Relaxed structures from a DFT study of the Σ27 (115)[1-10] symmetric tilt grain boundary in rock-salt TaC

They can include metastable forms and reference structures, such as a clean host or a free molecule. Learned potentials proposed many of the starting structures, and made any amorphous part.

One form of the boundary (30 C and 30 Ta atoms), relaxed in r2SCAN:
60
Lattice="3.155 0 0 1.5775 8.197 0 0 0 26.7974" pbc="T T T"
Ta 2.366 0.988 0.223
C 0.789 2.534 0.597
Ta 2.366 4.056 1.059
C 3.944 5.577 1.439
Ta 2.366 7.069 1.922
C 2.366 0.407 2.338
Ta 0.789 1.949 2.71
C 2.366 3.463 3.197
Ta 3.944 5.004 3.616
C 2.366 6.509 4.058
Ta 3.944 8.097 4.375
C 0.789 1.306 4.959
Ta 2.366 2.797 5.236
C 3.944 4.351 5.704
Ta 2.366 5.842 6.116
C 3.944 6.494 7.607
Ta 0.789 3.822 7.77
C 2.366 2.356 7.865
Ta 0.789 0.969 8.565
C 3.944 7.542 8.653
Ta 2.366 5.995 9.229
C 3.944 4.498 9.789
Ta 2.366 2.983 10.2
C 0.789 1.419 10.569
Ta 3.944 8.069 10.988
C 2.366 6.59 11.415
Ta 3.944 5.099 11.874
C 2.366 3.562 12.319
Ta 0.789 1.993 12.649
C 2.366 0.496 13.127
Ta 2.366 7.209 13.621
C 3.944 5.663 13.996
Ta 2.366 4.141 14.458
C 0.789 2.62 14.837
Ta 2.366 1.128 15.321
C 2.366 7.79 15.737
Ta 3.944 6.248 16.109
C 2.366 4.734 16.596
Ta 0.789 3.193 17.015
C 2.366 1.687 17.457
Ta 0.789 0.1 17.773
C 3.944 6.891 18.358
Ta 2.366 5.4 18.635
C 0.789 3.845 19.103
Ta 2.366 2.355 19.515
C 0.789 1.703 21.006
Ta 3.944 4.375 21.168
C 2.366 5.841 21.264
Ta 3.944 7.228 21.964
C 0.789 0.655 22.052
Ta 2.366 2.202 22.628
C 0.789 3.699 23.188
Ta 2.366 5.214 23.599
C 3.944 6.778 23.968
Ta 0.789 0.128 24.387
C 2.366 1.607 24.814
Ta 0.789 3.098 25.273
C 2.366 4.635 25.718
Ta 3.944 6.204 26.047
C 2.366 7.701 26.525

One form of the boundary (56 C and 56 Ta atoms), relaxed in r2SCAN:
112
Lattice="6.31 0 0 -1.5775 8.197 0 0 0 25.0316" pbc="T T T"
C 2.36 7.146 0.04
Ta 2.369 0.471 0.491
Ta 5.512 0.469 0.481
C 0.784 2.012 0.857
C 3.937 2.009 0.853
Ta 2.369 3.533 1.347
Ta 5.507 3.523 1.327
C 0.775 5.048 1.737
C 3.945 5.042 1.738
Ta -0.82 6.557 2.144
Ta 2.384 6.554 2.17
C 0.79 8.068 2.595
C 3.936 8.069 2.601
Ta 0.77 1.388 2.973
Ta 3.97 1.414 2.982
C 2.363 2.91 3.38
C 5.517 2.953 3.412
Ta 0.722 4.494 3.883
Ta 3.967 4.492 3.872
C -0.776 5.971 4.389
C 2.349 5.971 4.442
Ta 0.751 7.559 4.606
Ta 3.999 7.495 4.712
C 0.803 0.809 5.326
C 3.929 0.816 5.284
Ta 5.527 2.244 5.423
Ta 2.367 2.288 5.383
C 2.3 4.911 5.455
Ta 0.848 4.315 7.048
Ta 3.916 4.612 7.039
C 3.956 6.795 7.057
C 2.386 2.92 7.441
C 5.5 2.946 7.415
Ta 0.816 1.351 7.919
Ta 3.914 1.39 7.896
C 3.957 7.94 7.922
C 0.79 8.029 8.153
Ta -0.72 6.559 8.687
Ta 2.309 6.592 8.703
C 0.802 5.013 9.09
C 3.949 4.996 9.153
Ta 2.354 3.493 9.534
Ta 5.531 3.485 9.514
C 0.791 1.964 9.963
C 3.949 1.973 9.954
Ta 5.538 0.414 10.372
Ta 2.368 0.457 10.41
C -0.782 7.115 10.81
C 2.373 7.122 10.814
Ta 0.797 5.608 11.206
Ta 3.945 5.604 11.212
C 2.376 4.087 11.687
C 5.524 4.082 11.685
Ta 0.793 2.541 12.06
Ta 3.954 2.537 12.066
C 5.525 1.024 12.497
C 2.372 1.051 12.556
Ta -0.779 7.728 12.996
Ta 2.364 7.726 13.007
C 0.795 6.188 13.368
C 3.949 6.185 13.373
Ta -0.775 4.674 13.843
Ta 2.363 4.664 13.863
C 3.957 3.149 14.253
C 0.788 3.155 14.254
Ta 2.349 1.643 14.686
Ta 5.553 1.639 14.66
C 0.797 0.128 15.116
C 3.943 0.129 15.111
Ta 0.762 6.783 15.498
Ta 3.963 6.809 15.489
C -0.785 5.244 15.928
C 2.369 5.287 15.896
Ta 0.765 3.705 16.388
Ta 4.01 3.703 16.399
C 5.508 2.226 16.905
C 2.383 2.226 16.958
Ta 3.981 0.638 17.121
Ta 0.733 0.702 17.227
C 0.803 7.381 17.8
C 3.93 7.388 17.842
Ta 2.366 5.909 17.899
Ta -0.794 5.953 17.939
C 2.432 3.286 17.971
C 0.776 1.402 19.573
Ta 0.817 3.585 19.555
Ta 3.884 3.882 19.564
C -0.767 5.251 19.93
C 2.347 5.277 19.957
C 0.776 0.257 20.438
Ta 0.819 6.807 20.411
Ta 3.917 6.846 20.435
C 3.942 0.168 20.668
Ta 2.424 1.605 21.219
Ta 5.452 1.638 21.203
C 3.931 3.184 21.606
C 0.784 3.201 21.669
Ta -0.798 4.712 22.03
Ta 2.379 4.704 22.05
C 0.783 6.224 22.47
C 3.942 6.233 22.478
Ta 2.365 7.74 22.926
Ta -0.805 7.783 22.888
C 2.36 1.075 23.33
C 5.515 1.082 23.326
Ta 0.788 2.593 23.728
Ta 3.936 2.589 23.721
C -0.791 4.115 24.2
C 2.357 4.11 24.203
Ta 0.779 5.66 24.582
Ta 3.94 5.656 24.576
C -0.792 7.173 25.012

One form of the boundary (30 C and 30 Ta atoms), relaxed in r2SCAN:
60
Lattice="3.155 0 0 1.5775 8.197 0 0 0 26.6692" pbc="T T T"
C 3.155 7.615 0.284
Ta 3.155 0.917 0.75
C 1.578 2.461 1.164
Ta 3.155 4.006 1.59
C 1.578 5.484 2.072
Ta 3.155 6.993 2.406
C 3.155 0.346 2.833
Ta 1.578 1.933 3.235
C 3.155 3.336 3.832
Ta 1.578 4.801 4.18
C 3.155 6.437 4.73
Ta 1.578 7.871 4.833
Ta 1.578 2.006 6.477
C 1.578 4.211 6.471
C 3.155 0.455 6.806
C 1.578 5.395 7.304
Ta 3.155 7.073 7.277
Ta 3.155 3.956 8.105
C 1.578 2.42 8.563
Ta 3.155 0.913 8.925
C 3.155 7.588 9.354
Ta 1.578 6.039 9.741
C 3.155 4.551 10.231
Ta 1.578 3.038 10.651
C 3.155 1.512 11.095
Ta 3.155 8.157 11.458
C 1.578 6.648 11.886
Ta 3.155 5.159 12.368
C 1.578 3.623 12.783
Ta 3.155 2.099 13.265
C 1.578 0.582 13.618
Ta 1.578 7.28 14.085
C 3.155 5.736 14.499
Ta 1.578 4.19 14.925
C 3.155 2.713 15.406
Ta 1.578 1.204 15.741
C 1.578 7.851 16.168
Ta 3.155 6.264 16.57
C 1.578 4.861 17.167
Ta 3.155 3.396 17.515
C 1.578 1.76 18.064
Ta 3.155 0.326 18.168
C 3.155 3.986 19.806
Ta 3.155 6.191 19.812
C 1.578 7.742 20.141
Ta 1.578 1.124 20.612
C 3.155 2.802 20.638
Ta 1.578 4.241 21.44
C 3.155 5.777 21.898
Ta 1.578 7.284 22.259
C 1.578 0.609 22.688
Ta 3.155 2.158 23.075
C 1.578 3.646 23.565
Ta 3.155 5.159 23.986
C 1.578 6.685 24.43
Ta 1.578 0.04 24.792
C 3.155 1.549 25.221
Ta 1.578 3.038 25.703
C 3.155 4.574 26.118
Ta 1.578 6.098 26.6

One form of the boundary (TaC), relaxed in r2SCAN:
{"group": "Cmc2_1", "cell": {"a": 3.155, "b": 16.394, "c": 24.669}, "sites": [["C", "4a", 0, 0.0459, 0.3536], ["C", "4a", 0, 0.0659, 0.0636], ["C", "4a", 0, 0.1186, 0.5243], ["C", "4a", 0, 0.1396, 0.8888], ["C", "4a", 0, 0.2112, 0.7106], ["C", "4a", 0, 0.2283, 0.3136], ["C", "4a", 0, 0.2507, 0.0943], ["C", "4a", 0, 0.304, 0.4912], ["C", "4a", 0, 0.3262, 0.9194], ["C", "4a", 0, 0.376, 0.6706], ["C", "4a", 0, 0.4167, 0.2863], ["C", "4a", 0, 0.4268, 0.7189], ["C", "4a", 0, 0.4356, 0.1293], ["C", "4a", 0, 0.4888, 0.4578], ["Ta", "4a", 0, 0.0092, 0.2699], ["Ta", "4a", 0, 0.0263, 0.149], ["Ta", "4a", 0, 0.0819, 0.4391], ["Ta", "4a", 0, 0.1046, 0.9765], ["Ta", "4a", 0, 0.159, 0.6061], ["Ta", "4a", 0, 0.1778, 0.8033], ["Ta", "4a", 0, 0.1946, 0.2267], ["Ta", "4a", 0, 0.2665, 0.4027], ["Ta", "4a", 0, 0.2874, 0.0071], ["Ta", "4a", 0, 0.3388, 0.5815], ["Ta", "4a", 0, 0.3618, 0.8336], ["Ta", "4a", 0, 0.3771, 0.2059], ["Ta", "4a", 0, 0.4532, 0.3707], ["Ta", "4a", 0, 0.4738, 0.045]]}

One form of the boundary (TaC), relaxed in r2SCAN:
{"group": "Cmc2_1", "cell": {"a": 3.155, "b": 16.394, "c": 24.668}, "sites": [["C", "4a", 0, 0.0113, 0.029], ["C", "4a", 0, 0.0644, 0.7004], ["C", "4a", 0, 0.0732, 0.2901], ["C", "4a", 0, 0.0833, 0.8574], ["C", "4a", 0, 0.124, 0.2418], ["C", "4a", 0, 0.1738, 0.4906], ["C", "4a", 0, 0.196, 0.0624], ["C", "4a", 0, 0.2493, 0.6655], ["C", "4a", 0, 0.2717, 0.8847], ["C", "4a", 0, 0.2888, 0.2818], ["C", "4a", 0, 0.3604, 0.46], ["C", "4a", 0, 0.3814, 0.0955], ["C", "4a", 0, 0.4341, 0.6348], ["C", "4a", 0, 0.4542, 0.9247], ["Ta", "4a", 0, 0.0261, 0.6162], ["Ta", "4a", 0, 0.0468, 0.9419], ["Ta", "4a", 0, 0.1229, 0.7771], ["Ta", "4a", 0, 0.1382, 0.4048], ["Ta", "4a", 0, 0.1612, 0.1527], ["Ta", "4a", 0, 0.2125, 0.5783], ["Ta", "4a", 0, 0.2336, 0.9739], ["Ta", "4a", 0, 0.3055, 0.7978], ["Ta", "4a", 0, 0.3222, 0.3744], ["Ta", "4a", 0, 0.341, 0.1773], ["Ta", "4a", 0, 0.3954, 0.5477], ["Ta", "4a", 0, 0.4181, 0.0102], ["Ta", "4a", 0, 0.4737, 0.7202], ["Ta", "4a", 0, 0.4908, 0.841]]}

One form of the boundary (56 C and 56 Ta atoms), relaxed in r2SCAN:
112
Lattice="6.31 0 0 -1.5775 8.197 0 0 0 25.0894" pbc="T T T"
Ta 5.515 0.446 0.334
Ta 2.368 0.473 0.269
C 3.939 2.008 0.65
C 0.785 2.009 0.65
Ta 2.363 3.534 1.128
Ta 5.516 3.514 1.132
C 0.785 5.025 1.535
C 3.94 5.023 1.531
Ta -0.79 6.523 1.9
Ta 2.362 6.52 1.973
C 3.934 8.041 2.412
C 0.793 8.051 2.391
Ta 0.78 1.374 2.778
Ta 3.943 1.404 2.77
C 2.362 2.929 3.21
C 5.516 2.925 3.219
Ta 0.747 4.465 3.681
Ta 3.977 4.485 3.682
C 2.361 5.974 4.293
Ta 0.749 7.533 4.415
Ta 3.975 7.523 4.409
C -0.807 5.72 4.904
C 3.928 0.735 5.056
C 0.801 0.752 5.109
Ta 2.362 2.231 5.205
Ta 5.524 2.18 5.204
C 2.36 4.982 5.348
C -0.781 5.925 6.312
Ta 0.799 4.312 6.834
Ta 3.948 4.323 6.822
C 5.526 2.87 7.227
C 2.371 2.838 7.256
Ta 3.947 1.331 7.743
Ta 0.79 1.307 7.753
C 0.803 8.042 8.082
C 3.935 8.035 8.075
Ta -0.783 6.508 8.281
Ta 2.371 6.633 8.597
C 0.796 5.019 8.88
C 3.945 5.014 8.878
Ta 2.362 3.503 9.321
Ta 5.526 3.498 9.344
C 0.793 1.971 9.79
C 3.946 1.961 9.792
Ta 2.34 0.43 10.258
Ta 5.563 0.427 10.26
C 2.371 7.125 10.65
C -0.784 7.131 10.666
Ta 0.763 5.615 11.014
Ta 3.972 5.617 11.014
C -0.785 4.09 11.504
C 2.371 4.1 11.495
Ta 0.795 2.572 11.913
Ta 3.952 2.573 11.906
C 2.369 1.071 12.394
C 5.527 1.059 12.385
Ta 2.365 7.724 12.813
Ta -0.783 7.751 12.879
C 0.794 6.189 13.194
C 3.947 6.188 13.195
Ta -0.784 4.683 13.677
Ta 2.37 4.663 13.673
C 0.793 3.174 14.076
C 3.948 3.172 14.08
Ta 5.522 1.674 14.445
Ta 2.371 1.677 14.518
C 3.94 0.146 14.936
C 0.799 0.156 14.957
Ta 0.789 6.793 15.315
Ta 3.953 6.823 15.323
C -0.784 5.272 15.764
C 2.37 5.268 15.755
Ta 0.755 3.712 16.227
Ta 3.985 3.732 16.225
C 2.372 2.223 16.838
Ta 0.757 0.674 16.953
Ta 3.984 0.664 16.959
C 5.54 2.477 17.449
C 0.805 7.461 17.601
Ta -0.792 6.017 17.748
Ta 2.371 5.966 17.75
C 3.931 7.445 17.654
C 2.372 3.215 17.892
C 5.514 2.272 18.856
Ta 0.784 3.874 19.367
Ta 3.934 3.885 19.379
C -0.794 5.327 19.771
C 2.361 5.359 19.801
Ta 0.786 6.866 20.288
Ta 3.942 6.89 20.298
C 0.798 0.162 20.62
C 3.929 0.155 20.627
Ta 5.515 1.689 20.825
Ta 2.361 1.564 21.142
C 0.788 3.183 21.422
C 3.937 3.178 21.425
Ta -0.794 4.699 21.889
Ta 2.37 4.694 21.866
C 0.786 6.236 22.337
C 3.939 6.226 22.334
Ta -0.831 7.77 22.804
Ta 2.392 7.767 22.803
C 2.362 1.072 23.194
C 5.517 1.066 23.211
Ta 0.761 2.58 23.559
Ta 3.969 2.582 23.559
C 2.362 4.097 24.039
C 5.518 4.107 24.049
Ta 0.78 5.624 24.45
Ta 3.938 5.625 24.458
C -0.794 7.138 24.93
C 2.364 7.126 24.938

The cleaved cell (30 C and 30 Ta atoms), relaxed in r2SCAN with forces of up to 0.10 eV/Å left:
60
Lattice="3.155 0 0 1.5775 8.197 0 0 0 39.7974" pbc="T T F"
C 3.946 6.065 7.322
Ta 0.791 3.92 7.528
C 2.369 2.418 7.653
C 3.946 7.341 7.767
Ta 0.791 0.901 8.207
Ta 2.369 6.062 9.087
C 3.946 4.494 9.502
Ta 2.369 2.96 9.918
C 0.791 1.418 10.241
Ta 3.946 8.103 10.74
C 2.369 6.606 11.189
Ta 3.946 5.101 11.576
C 2.369 3.572 12.034
Ta 0.791 2.016 12.374
C 2.369 0.515 12.852
Ta 2.369 7.206 13.294
C 3.946 5.672 13.734
Ta 2.369 4.156 14.193
C 0.791 2.629 14.552
Ta 2.369 1.131 15.058
C 2.369 7.802 15.455
Ta 3.946 6.269 15.863
C 2.369 4.748 16.31
Ta 0.791 3.214 16.727
C 2.369 1.701 17.17
Ta 0.791 0.117 17.516
C 3.946 6.907 18.093
Ta 2.369 5.415 18.357
C 0.791 3.851 18.824
Ta 2.369 2.359 19.225
C 0.791 1.718 20.724
Ta 3.946 4.397 20.881
C 2.369 5.86 20.975
Ta 3.946 7.246 21.682
C 0.791 0.67 21.769
Ta 2.369 2.223 22.34
C 0.791 3.718 22.903
Ta 2.369 5.231 23.312
C 3.946 6.796 23.687
Ta 0.791 0.144 24.098
C 2.369 1.623 24.526
Ta 0.791 3.108 24.987
C 2.369 4.652 25.429
Ta 3.946 6.226 25.764
C 2.369 7.715 26.245
Ta 2.369 0.992 26.721
C 0.791 2.544 27.103
Ta 2.369 4.073 27.576
C 3.946 5.598 27.944
Ta 2.369 7.081 28.459
C 2.369 0.42 28.87
Ta 0.791 1.962 29.199
C 2.369 3.457 29.694
Ta 3.946 4.99 30.06
C 2.369 6.511 30.576
Ta 3.946 8.144 30.954
C 0.791 1.339 31.504
Ta 2.369 2.875 31.672
C 3.946 4.374 32.333
Ta 2.369 5.762 32.475

The cleaved cell (30 C and 30 Ta atoms), relaxed in r2SCAN:
60
Lattice="3.155 0 0 1.5775 8.197 0 0 0 39.7974" pbc="T T F"
Ta 0.791 3.729 7.156
C 2.369 2.341 7.294
Ta 0.791 0.837 7.954
C 3.946 7.498 8.116
Ta 2.369 6.106 8.662
C 3.946 4.472 9.052
Ta 2.369 2.947 9.581
C 0.791 1.417 9.937
Ta 3.946 8.113 10.408
C 2.369 6.582 10.771
Ta 3.946 5.057 11.171
C 2.369 3.558 11.678
Ta 0.791 2.011 12.048
C 2.369 0.505 12.529
Ta 2.369 7.181 12.946
C 3.946 5.664 13.35
Ta 2.369 4.165 13.82
C 0.791 2.626 14.203
Ta 2.369 1.114 14.688
C 2.369 7.788 15.088
Ta 3.946 6.261 15.491
C 2.369 4.739 15.947
Ta 0.791 3.196 16.368
C 2.369 1.693 16.818
Ta 0.791 0.108 17.145
C 3.946 6.892 17.723
Ta 2.369 5.403 17.991
C 0.791 3.84 18.463
Ta 2.369 2.351 18.876
C 0.791 1.702 20.37
Ta 3.946 4.389 20.521
C 2.369 5.852 20.616
Ta 3.946 7.232 21.325
C 0.791 0.658 21.421
Ta 2.369 2.218 21.984
C 0.791 3.71 22.545
Ta 2.369 5.227 22.944
C 3.946 6.783 23.341
Ta 0.791 0.129 23.754
C 2.369 1.619 24.153
Ta 0.791 3.107 24.636
C 2.369 4.64 25.072
Ta 3.946 6.2 25.433
C 2.369 7.694 25.896
Ta 2.369 0.992 26.326
C 0.791 2.517 26.746
Ta 2.369 4.04 27.241
C 3.946 5.582 27.596
Ta 2.369 7.088 28.104
C 2.369 0.389 28.501
Ta 0.791 1.912 28.849
C 2.369 3.416 29.352
Ta 3.946 4.923 29.696
C 2.369 6.463 30.219
Ta 3.946 8.045 30.832
C 0.791 1.321 31.09
Ta 2.369 2.871 31.34
C 3.946 4.243 31.924
Ta 2.369 5.846 32.21
C 3.946 7.119 32.641
